Relaxed crystal structures

SrWO4 (I41/a), relaxed in r2SCANh:
{"group": "I4_1/a", "origin": 2, "cell": {"a": 5.423, "c": 11.91}, "sites": [["Sr", "4a", 0, 0.25, 0.125], ["W", "4b", 0, 0.25, 0.625], ["O", "16f", 0.1405, 0.0154, 0.7076]]}

AlGeO3 (P-31m), relaxed in r2SCANh:
{"group": "P-31m", "cell": {"a": 4.806, "c": 5.776}, "sites": [["Al", "2c", "1/3", "2/3", 0], ["Ge", "2e", 0, 0, 0.2918], ["O", "6k", 0.344, 0, 0.1796]]}

HgO (Pnma), relaxed in r2SCANh:
{"group": "Pnma", "cell": {"a": 6.631, "b": 5.627, "c": 3.579}, "sites": [["Hg", "4c", 0.1153, 0.25, 0.2461], ["O", "4c", 0.3634, 0.25, 0.5727]]}
